Relaxed structures from a DFT study of these cases:
- atomic F on the Al-terminated θ-CuAl2(001) surface; 1.4 F atoms/nm²
- subsurface interstitial F under the Al-terminated θ-CuAl2(001) surface; 1.4 F atoms/nm²
- inward diffusion of F at the Al-terminated θ-CuAl2(001) surface; 1.4 F atoms/nm²
- outward diffusion of F at the Al-terminated θ-CuAl2(001) surface; 1.4 F atoms/nm²
- the transition state for diffusion of F into the Al-terminated θ-CuAl2(001) surface; 1.4 F atoms/nm²

They can include metastable forms, forms that only their symmetry keeps from distorting, and reference structures, such as a clean host or a free molecule. Many lattices were held, and may come from another functional. Learned potentials proposed many of the starting structures, and made any amorphous part.

A slab (48 Al, 20 Cu and 1 F atoms), relaxed in rev-vdW-DF2 with the first 24 atoms held:
69
Lattice="8.5418 0 0 0 8.5418 0 0 0 25.7" pbc="T T F"
Al 2.135 0.783 5.5
Al 5.054 2.135 5.5
Al 7.758 2.135 5.5
Al 2.135 3.488 5.5
Al 6.406 5.054 5.5
Al 0.783 6.406 5.5
Al 3.488 6.406 5.5
Al 6.406 7.758 5.5
Cu 0 0 6.717
Cu 4.271 0 6.717
Cu 0 4.271 6.717
Cu 4.271 4.271 6.717
Al 6.406 0.783 7.934
Al 0.783 2.135 7.934
Al 3.488 2.135 7.934
Al 6.406 3.488 7.934
Al 2.135 5.054 7.934
Al 5.054 6.406 7.934
Al 7.758 6.406 7.934
Al 2.135 7.758 7.934
Cu 0 0 9.15
Cu 4.271 0 9.15
Cu 0 4.271 9.15
Cu 4.271 4.271 9.15
Al 2.136 0.775 10.372
Al 5.046 2.136 10.358
Al 7.767 2.136 10.356
Al 2.135 3.5 10.376
Al 6.406 5.043 10.371
Al 0.774 6.404 10.357
Al 3.493 6.404 10.357
Al 6.406 7.766 10.365
Cu 0.001 0 11.564
Cu 0.001 4.269 11.569
Cu 4.268 4.27 11.57
Cu 4.268 8.54 11.565
Al 6.406 0.793 12.742
Al 5.042 6.403 12.738
Al 7.769 6.403 12.738
Al 2.133 7.75 12.746
Al 0.78 2.136 12.756
Al 3.491 2.136 12.758
Al 6.405 3.48 12.755
Al 2.134 5.049 12.759
Cu 0.001 0.003 13.987
Cu 4.266 0.002 13.988
Cu 4.267 4.265 14.002
Cu 8.541 4.264 14.002
Al 2.131 0.788 15.138
Al 6.403 5.081 15.095
Al 6.403 7.741 15.075
Al 5.072 2.13 15.172
Al 7.732 2.131 15.168
Al 2.131 3.496 15.163
Al 0.783 6.407 15.165
Al 3.475 6.406 15.161
Cu 4.266 0.007 16.476
Cu 8.533 0.009 16.476
Cu 4.27 4.26 16.503
Cu 8.533 4.264 16.505
Al 0.85 2.129 17.412
Al 3.402 2.127 17.41
Al 6.402 3.562 17.409
Al 5.074 6.407 17.443
Al 7.714 6.409 17.443
Al 2.128 7.75 17.449
Al 6.398 0.565 17.46
Al 2.132 5.121 17.452
F 6.402 2.078 18.579

A slab (48 Al, 20 Cu and 1 F atoms), relaxed in rev-vdW-DF2 with the first 24 atoms held:
69
Lattice="8.5418 0 0 0 8.5418 0 0 0 25.7" pbc="T T F"
Al 2.135 0.783 5.5
Al 5.054 2.135 5.5
Al 7.758 2.135 5.5
Al 2.135 3.488 5.5
Al 6.406 5.054 5.5
Al 0.783 6.406 5.5
Al 3.488 6.406 5.5
Al 6.406 7.758 5.5
Cu 0 0 6.717
Cu 4.271 0 6.717
Cu 0 4.271 6.717
Cu 4.271 4.271 6.717
Al 6.406 0.783 7.934
Al 0.783 2.135 7.934
Al 3.488 2.135 7.934
Al 6.406 3.488 7.934
Al 2.135 5.054 7.934
Al 5.054 6.406 7.934
Al 7.758 6.406 7.934
Al 2.135 7.758 7.934
Cu 0 0 9.15
Cu 4.271 0 9.15
Cu 0 4.271 9.15
Cu 4.271 4.271 9.15
Al 2.133 0.774 10.367
Al 5.044 2.134 10.366
Al 7.765 2.134 10.363
Al 2.133 3.486 10.361
Al 6.403 5.04 10.373
Al 0.776 6.401 10.363
Al 3.49 6.401 10.361
Al 6.404 7.757 10.355
Cu -0.001 4.264 11.569
Cu 4.262 4.263 11.57
Cu 4.27 8.535 11.552
Cu 8.535 8.536 11.551
Al 6.4 0.773 12.74
Al 2.13 7.757 12.749
Al 0.774 2.126 12.753
Al 3.485 2.127 12.754
Al 6.4 3.496 12.764
Al 2.13 5.028 12.771
Al 5.034 6.394 12.755
Al 7.761 6.394 12.752
Cu 0 4.252 14.007
Cu 4.257 4.251 14.01
Cu 4.266 8.532 13.969
Cu 8.531 8.529 13.967
Al 2.126 0.78 15.149
Al 0.79 6.381 15.143
Al 3.471 6.382 15.144
Al 6.399 7.724 15.138
Al 5.047 2.117 15.159
Al 7.752 2.117 15.151
Al 6.398 5.024 15.173
Al 2.128 3.512 15.251
Cu 4.268 8.507 16.446
Cu 8.536 8.505 16.441
Cu 4.24 4.248 16.508
Cu 0.018 4.256 16.502
Al 6.405 0.79 17.439
Al 3.427 2.067 17.445
Al 7.717 6.387 17.448
Al 2.132 7.56 17.38
Al 0.801 2.072 17.454
Al 6.404 3.426 17.462
Al 5.08 6.382 17.453
Al 2.131 4.926 17.825
F 2.123 4.451 19.46

A slab (48 Al, 20 Cu and 1 F atoms), relaxed in rev-vdW-DF2 with the first 24 atoms held:
69
Lattice="8.5418 0 0 0 8.5418 0 0 0 25.7" pbc="T T F"
Al 2.135 0.783 5.5
Al 5.054 2.135 5.5
Al 7.758 2.135 5.5
Al 2.135 3.488 5.5
Al 6.406 5.054 5.5
Al 0.783 6.406 5.5
Al 3.488 6.406 5.5
Al 6.406 7.758 5.5
Cu 0 0 6.717
Cu 4.271 0 6.717
Cu 0 4.271 6.717
Cu 4.271 4.271 6.717
Al 6.406 0.783 7.934
Al 0.783 2.135 7.934
Al 3.488 2.135 7.934
Al 6.406 3.488 7.934
Al 2.135 5.054 7.934
Al 5.054 6.406 7.934
Al 7.758 6.406 7.934
Al 2.135 7.758 7.934
Cu 0 0 9.15
Cu 4.271 0 9.15
Cu 0 4.271 9.15
Cu 4.271 4.271 9.15
Al 2.136 0.776 10.362
Al 5.045 2.136 10.368
Al 7.768 2.136 10.369
Al 2.136 3.498 10.361
Al 6.407 5.043 10.369
Al 0.772 6.408 10.354
Al 3.5 6.408 10.354
Al 6.407 7.774 10.373
Cu 4.284 4.277 11.57
Cu 8.53 4.277 11.57
Cu 4.284 8.54 11.573
Cu 8.53 8.54 11.573
Al 0.79 2.136 12.742
Al 3.483 2.136 12.741
Al 2.136 5.067 12.702
Al 2.137 7.759 12.706
Al 6.408 0.783 12.79
Al 6.408 3.491 12.784
Al 5.051 6.41 12.775
Al 7.765 6.41 12.776
Cu 4.284 0.016 14.019
Cu 8.533 0.016 14.02
Cu 4.281 4.261 14.007
Cu 8.535 4.261 14.008
Al 2.138 0.392 15.17
Al 5.07 2.141 15.209
Al 7.748 2.141 15.21
Al 2.138 3.875 15.16
Al 6.408 5.064 15.189
Al 0.757 6.409 15.202
Al 3.52 6.409 15.201
Al 6.409 7.769 15.207
F 2.136 2.135 15.738
Cu 0.001 4.273 16.539
Cu 4.276 4.271 16.538
Cu 0.006 0.011 16.563
Cu 4.272 0.013 16.562
Al 6.41 0.838 17.498
Al 6.409 3.495 17.506
Al 5.099 6.409 17.501
Al 7.715 6.41 17.5
Al 2.139 5.042 17.594
Al 2.14 7.688 17.564
Al 0.627 2.152 17.779
Al 3.64 2.152 17.776

A slab (48 Al, 20 Cu and 1 F atoms), relaxed in rev-vdW-DF2 with the first 24 atoms held:
69
Lattice="8.5418 0 0 0 8.5418 0 0 0 25.7" pbc="T T F"
Al 2.135 0.783 5.5
Al 5.054 2.135 5.5
Al 7.758 2.135 5.5
Al 2.135 3.488 5.5
Al 6.406 5.054 5.5
Al 0.783 6.406 5.5
Al 3.488 6.406 5.5
Al 6.406 7.758 5.5
Cu 0 0 6.717
Cu 4.271 0 6.717
Cu 0 4.271 6.717
Cu 4.271 4.271 6.717
Al 6.406 0.783 7.934
Al 0.783 2.135 7.934
Al 3.488 2.135 7.934
Al 6.406 3.488 7.934
Al 2.135 5.054 7.934
Al 5.054 6.406 7.934
Al 7.758 6.406 7.934
Al 2.135 7.758 7.934
Cu 0 0 9.15
Cu 4.271 0 9.15
Cu 0 4.271 9.15
Cu 4.271 4.271 9.15
Al 2.135 0.772 10.368
Al 5.039 2.135 10.372
Al 7.771 2.135 10.371
Al 2.135 3.496 10.369
Al 6.405 5.037 10.358
Al 0.775 6.404 10.361
Al 3.495 6.404 10.363
Al 6.406 7.768 10.352
Cu 4.274 0.009 11.571
Cu 8.537 0.01 11.57
Cu 4.273 4.256 11.575
Cu 8.538 4.256 11.574
Al 2.134 5.056 12.745
Al 5.06 6.402 12.705
Al 7.749 6.403 12.7
Al 2.134 7.749 12.74
Al 6.404 0.776 12.772
Al 0.781 2.133 12.785
Al 3.49 2.133 12.787
Al 6.405 3.491 12.78
Cu 0.01 0.007 14.007
Cu 4.257 0.006 14.011
Cu 0.011 4.257 14.019
Cu 4.255 4.257 14.022
Al 2.132 0.79 15.204
Al 5.049 2.133 15.204
Al 7.753 2.132 15.196
Al 2.132 3.467 15.216
Al 6.403 5.019 15.212
Al 0.394 6.403 15.159
Al 3.874 6.403 15.165
Al 6.403 7.78 15.199
F 2.133 6.401 15.74
Cu 4.263 8.541 16.545
Cu 8.539 8.538 16.538
Cu 0.004 4.271 16.56
Cu 4.259 4.271 16.567
Al 6.403 0.813 17.502
Al 0.795 2.13 17.501
Al 3.451 2.132 17.501
Al 6.404 3.43 17.504
Al 5.081 6.412 17.58
Al 7.725 6.409 17.575
Al 2.129 4.943 17.771
Al 2.127 7.959 17.783

A slab (48 Al, 20 Cu and 1 F atoms), relaxed in rev-vdW-DF2 with the first 24 atoms held:
69
Lattice="8.5418 0 0 0 8.5418 0 0 0 25.7" pbc="T T F"
Al 2.135 0.783 5.5
Al 5.054 2.135 5.5
Al 7.758 2.135 5.5
Al 2.135 3.488 5.5
Al 6.406 5.054 5.5
Al 0.783 6.406 5.5
Al 3.488 6.406 5.5
Al 6.406 7.758 5.5
Cu 0 0 6.717
Cu 4.271 0 6.717
Cu 0 4.271 6.717
Cu 4.271 4.271 6.717
Al 6.406 0.783 7.934
Al 0.783 2.135 7.934
Al 3.488 2.135 7.934
Al 6.406 3.488 7.934
Al 2.135 5.054 7.934
Al 5.054 6.406 7.934
Al 7.758 6.406 7.934
Al 2.135 7.758 7.934
Cu 0 0 9.15
Cu 4.271 0 9.15
Cu 0 4.271 9.15
Cu 4.271 4.271 9.15
Al 6.419 5.037 10.326
Al 6.419 7.775 10.326
Al 2.138 0.776 10.354
Al 5.055 2.136 10.371
Al 7.763 2.136 10.39
Al 2.139 3.493 10.353
Al 0.768 6.407 10.378
Al 3.46 6.407 10.381
Cu 4.279 0 11.588
Cu 8.539 0.001 11.574
Cu 4.278 4.272 11.588
Cu 8.54 4.271 11.574
Al 5.225 6.405 12.488
Al 3.427 2.136 12.687
Al 2.131 5.018 12.749
Al 6.428 0.76 12.786
Al 0.747 2.134 12.76
Al 6.428 3.506 12.78
Al 7.814 6.408 12.819
Al 2.129 7.805 12.755
Cu 0.041 0.01 14.021
Cu 0.045 4.259 14.018
Cu 4.319 0.274 14.063
Cu 4.323 3.991 14.063
F 4.233 6.406 14.063
Al 7.825 2.132 15.23
Al 2.178 3.502 15.248
Al 0.829 6.405 15.183
Al 2.174 0.764 15.253
Al 6.489 5.01 15.252
Al 6.49 7.797 15.26
Al 5.143 2.129 15.415
Al 3.426 6.387 15.696
Cu 0.044 0.012 16.517
Cu 0.044 4.255 16.506
Cu 4.322 4.267 16.635
Cu 4.314 8.526 16.633
Al 5.394 6.398 17.492
Al 6.484 0.809 17.576
Al 0.783 2.137 17.555
Al 3.4 2.127 17.557
Al 6.493 3.444 17.571
Al 2.1 4.991 17.636
Al 8 6.4 17.592
Al 2.097 7.777 17.625

A slab (48 Al, 20 Cu and 1 F atoms), relaxed in rev-vdW-DF2 with the first 24 atoms held:
69
Lattice="8.5418 0 0 0 8.5418 0 0 0 25.7" pbc="T T F"
Al 2.135 0.783 5.5
Al 5.054 2.135 5.5
Al 7.758 2.135 5.5
Al 2.135 3.488 5.5
Al 6.406 5.054 5.5
Al 0.783 6.406 5.5
Al 3.488 6.406 5.5
Al 6.406 7.758 5.5
Cu 0 0 6.717
Cu 4.271 0 6.717
Cu 0 4.271 6.717
Cu 4.271 4.271 6.717
Al 6.406 0.783 7.934
Al 0.783 2.135 7.934
Al 3.488 2.135 7.934
Al 6.406 3.488 7.934
Al 2.135 5.054 7.934
Al 5.054 6.406 7.934
Al 7.758 6.406 7.934
Al 2.135 7.758 7.934
Cu 0 0 9.15
Cu 4.271 0 9.15
Cu 0 4.271 9.15
Cu 4.271 4.271 9.15
Al 2.135 0.764 10.374
Al 5.044 2.127 10.365
Al 7.769 2.127 10.365
Al 2.135 3.489 10.352
Al 6.406 5.039 10.363
Al 0.773 6.409 10.354
Al 3.498 6.409 10.354
Al 6.406 7.772 10.377
Cu 4.281 4.27 11.561
Cu 8.532 4.27 11.562
Cu 4.285 8.532 11.583
Cu 8.528 8.532 11.583
Al 0.788 2.119 12.741
Al 3.482 2.119 12.74
Al 2.135 5.069 12.699
Al 2.135 7.769 12.738
Al 6.406 0.755 12.816
Al 6.406 3.465 12.76
Al 5.051 6.404 12.774
Al 7.763 6.403 12.775
Cu 4.277 4.24 13.981
Cu 8.536 4.24 13.982
Cu 4.279 8.538 14.051
Cu 8.533 8.538 14.052
Al 2.135 3.828 15.149
Al 2.135 0.338 15.241
Al 5.067 2.126 15.204
Al 7.747 2.126 15.205
Al 6.407 5.061 15.155
Al 0.752 6.382 15.189
Al 3.518 6.382 15.187
Al 6.406 7.774 15.253
F 2.134 2.095 15.731
Cu 4.28 4.263 16.483
Cu 8.533 4.263 16.486
Cu 4.254 -0.001 16.636
Cu 0.017 8.541 16.638
Al 6.406 0.911 17.502
Al 6.406 3.588 17.528
Al 5.095 6.375 17.501
Al 7.715 6.375 17.501
Al 2.136 7.443 17.537
Al 2.137 4.775 17.694
Al 0.572 2.192 17.794
Al 3.707 2.192 17.795

A slab (48 Al, 20 Cu and 1 F atoms), relaxed in rev-vdW-DF2 with the first 24 atoms held:
69
Lattice="8.5418 0 0 0 8.5418 0 0 0 25.7" pbc="T T F"
Al 2.135 0.783 5.5
Al 5.054 2.135 5.5
Al 7.758 2.135 5.5
Al 2.135 3.488 5.5
Al 6.406 5.054 5.5
Al 0.783 6.406 5.5
Al 3.488 6.406 5.5
Al 6.406 7.758 5.5
Cu 0 0 6.717
Cu 4.271 0 6.717
Cu 0 4.271 6.717
Cu 4.271 4.271 6.717
Al 6.406 0.783 7.934
Al 0.783 2.135 7.934
Al 3.488 2.135 7.934
Al 6.406 3.488 7.934
Al 2.135 5.054 7.934
Al 5.054 6.406 7.934
Al 7.758 6.406 7.934
Al 2.135 7.758 7.934
Cu 0 0 9.15
Cu 4.271 0 9.15
Cu 0 4.271 9.15
Cu 4.271 4.271 9.15
Al 2.135 0.772 10.358
Al 5.045 2.134 10.368
Al 7.767 2.135 10.368
Al 2.135 3.494 10.354
Al 6.406 5.048 10.355
Al 0.773 6.407 10.372
Al 3.496 6.407 10.371
Al 6.406 7.767 10.359
Cu 0 4.273 11.565
Cu 4.269 4.273 11.565
Cu -0.001 8.54 11.569
Cu 4.27 8.54 11.569
Al 6.406 0.77 12.743
Al 0.79 2.136 12.75
Al 3.479 2.136 12.748
Al 6.405 3.497 12.736
Al 2.134 5.055 12.752
Al 5.055 6.409 12.753
Al 7.757 6.409 12.754
Al 2.134 7.767 12.762
Cu 0.002 0.002 14.001
Cu 4.266 0.002 14
Cu 0.004 4.277 13.99
Cu 4.264 4.277 13.989
Al 5.075 2.143 15.084
Al 7.733 2.143 15.086
Al 3.487 6.411 15.15
Al 2.134 0.806 15.173
Al 2.134 3.469 15.168
Al 6.405 5.063 15.153
Al 0.78 6.411 15.151
Al 6.405 7.755 15.174
Cu 0.002 0.004 16.498
Cu 4.265 0.004 16.497
Cu 0.011 4.271 16.482
Cu 4.256 4.271 16.48
Al 6.404 0.855 17.431
Al 0.641 2.139 17.428
Al 3.633 2.14 17.432
Al 2.134 5.138 17.405
Al 5.089 6.401 17.449
Al 2.134 7.688 17.414
Al 6.404 3.494 17.455
Al 7.719 6.401 17.451
F 2.136 2.147 18.578

A slab (48 Al, 20 Cu and 1 F atoms), relaxed in rev-vdW-DF2 with the first 24 atoms held:
69
Lattice="8.5418 0 0 0 8.5418 0 0 0 25.7" pbc="T T F"
Al 2.135 0.783 5.5
Al 5.054 2.135 5.5
Al 7.758 2.135 5.5
Al 2.135 3.488 5.5
Al 6.406 5.054 5.5
Al 0.783 6.406 5.5
Al 3.488 6.406 5.5
Al 6.406 7.758 5.5
Cu 0 0 6.717
Cu 4.271 0 6.717
Cu 0 4.271 6.717
Cu 4.271 4.271 6.717
Al 6.406 0.783 7.934
Al 0.783 2.135 7.934
Al 3.488 2.135 7.934
Al 6.406 3.488 7.934
Al 2.135 5.054 7.934
Al 5.054 6.406 7.934
Al 7.758 6.406 7.934
Al 2.135 7.758 7.934
Cu 0 0 9.15
Cu 4.271 0 9.15
Cu 0 4.271 9.15
Cu 4.271 4.271 9.15
Al 6.396 5.038 10.325
Al 6.396 7.777 10.327
Al 2.133 0.777 10.354
Al 5.05 2.136 10.39
Al 7.755 2.136 10.375
Al 2.133 3.496 10.354
Al 0.809 6.408 10.382
Al 3.501 6.407 10.375
Cu 4.275 0 11.571
Cu 8.536 0.001 11.589
Cu 4.275 4.274 11.571
Cu 8.536 4.272 11.587
Al 7.592 6.407 12.495
Al 0.85 2.137 12.681
Al 2.142 5.015 12.75
Al 6.386 0.766 12.779
Al 3.526 2.137 12.751
Al 6.386 3.507 12.779
Al 5.002 6.409 12.814
Al 2.142 7.802 12.752
Cu 4.231 0.014 14.015
Cu 4.23 4.264 14.013
Cu 8.489 0.285 14.065
Cu 8.489 3.993 14.061
F 0.058 6.409 14.062
Al 2.099 0.768 15.249
Al 4.981 2.141 15.224
Al 2.097 3.509 15.248
Al 6.323 5.019 15.246
Al 3.443 6.411 15.176
Al 6.321 7.803 15.252
Al 7.666 2.143 15.419
Al 0.846 6.417 15.704
Cu 4.23 0.019 16.508
Cu 4.227 4.265 16.505
Cu 8.494 0.001 16.637
Cu 8.497 4.283 16.632
Al 0.885 2.141 17.55
Al 7.409 6.411 17.488
Al 6.323 0.835 17.564
Al 3.503 2.142 17.559
Al 6.322 3.471 17.569
Al 2.176 5.02 17.63
Al 4.805 6.411 17.592
Al 2.178 7.811 17.633

A slab (48 Al, 20 Cu and 1 F atoms), relaxed in rev-vdW-DF2 with the first 24 atoms held:
69
Lattice="8.5418 0 0 0 8.5418 0 0 0 25.7" pbc="T T F"
Al 2.135 0.783 5.5
Al 5.054 2.135 5.5
Al 7.758 2.135 5.5
Al 2.135 3.488 5.5
Al 6.406 5.054 5.5
Al 0.783 6.406 5.5
Al 3.488 6.406 5.5
Al 6.406 7.758 5.5
Cu 0 0 6.717
Cu 4.271 0 6.717
Cu 0 4.271 6.717
Cu 4.271 4.271 6.717
Al 6.406 0.783 7.934
Al 0.783 2.135 7.934
Al 3.488 2.135 7.934
Al 6.406 3.488 7.934
Al 2.135 5.054 7.934
Al 5.054 6.406 7.934
Al 7.758 6.406 7.934
Al 2.135 7.758 7.934
Cu 0 0 9.15
Cu 4.271 0 9.15
Cu 0 4.271 9.15
Cu 4.271 4.271 9.15
Al 2.135 0.77 10.327
Al 2.135 3.501 10.327
Al 0.753 6.406 10.315
Al 3.516 6.406 10.313
Al 5.038 2.135 10.393
Al 7.775 2.135 10.393
Al 6.406 5.034 10.384
Al 6.406 7.778 10.384
Cu 4.285 4.281 11.599
Cu 8.527 4.282 11.6
Cu 4.285 8.531 11.599
Cu 8.527 8.53 11.6
Al 6.407 0.767 12.817
Al 0.734 2.135 12.828
Al 3.536 2.135 12.828
Al 6.406 3.504 12.817
Al 2.135 4.606 12.82
Al 5.068 6.406 12.846
Al 7.743 6.406 12.848
Al 2.135 8.206 12.819
F 2.134 6.406 12.965
Cu 4.282 4.276 14.092
Cu 8.53 4.277 14.094
Cu 4.282 8.536 14.092
Cu 8.53 8.534 14.094
Al 2.133 0.762 15.326
Al 5.05 2.135 15.273
Al 7.767 2.135 15.271
Al 2.134 3.505 15.325
Al 6.404 5.045 15.277
Al 6.405 7.766 15.278
Al 0.731 6.406 15.372
Al 3.548 6.406 15.364
Cu 4.282 0.007 16.622
Cu 8.534 -0.001 16.624
Cu 4.281 4.262 16.621
Cu 8.534 4.27 16.623
Al 6.41 0.824 17.58
Al 0.809 2.135 17.584
Al 3.447 2.134 17.581
Al 6.409 3.448 17.581
Al 2.141 5.086 17.6
Al 5.082 6.405 17.615
Al 7.694 6.405 17.598
Al 2.14 7.724 17.602
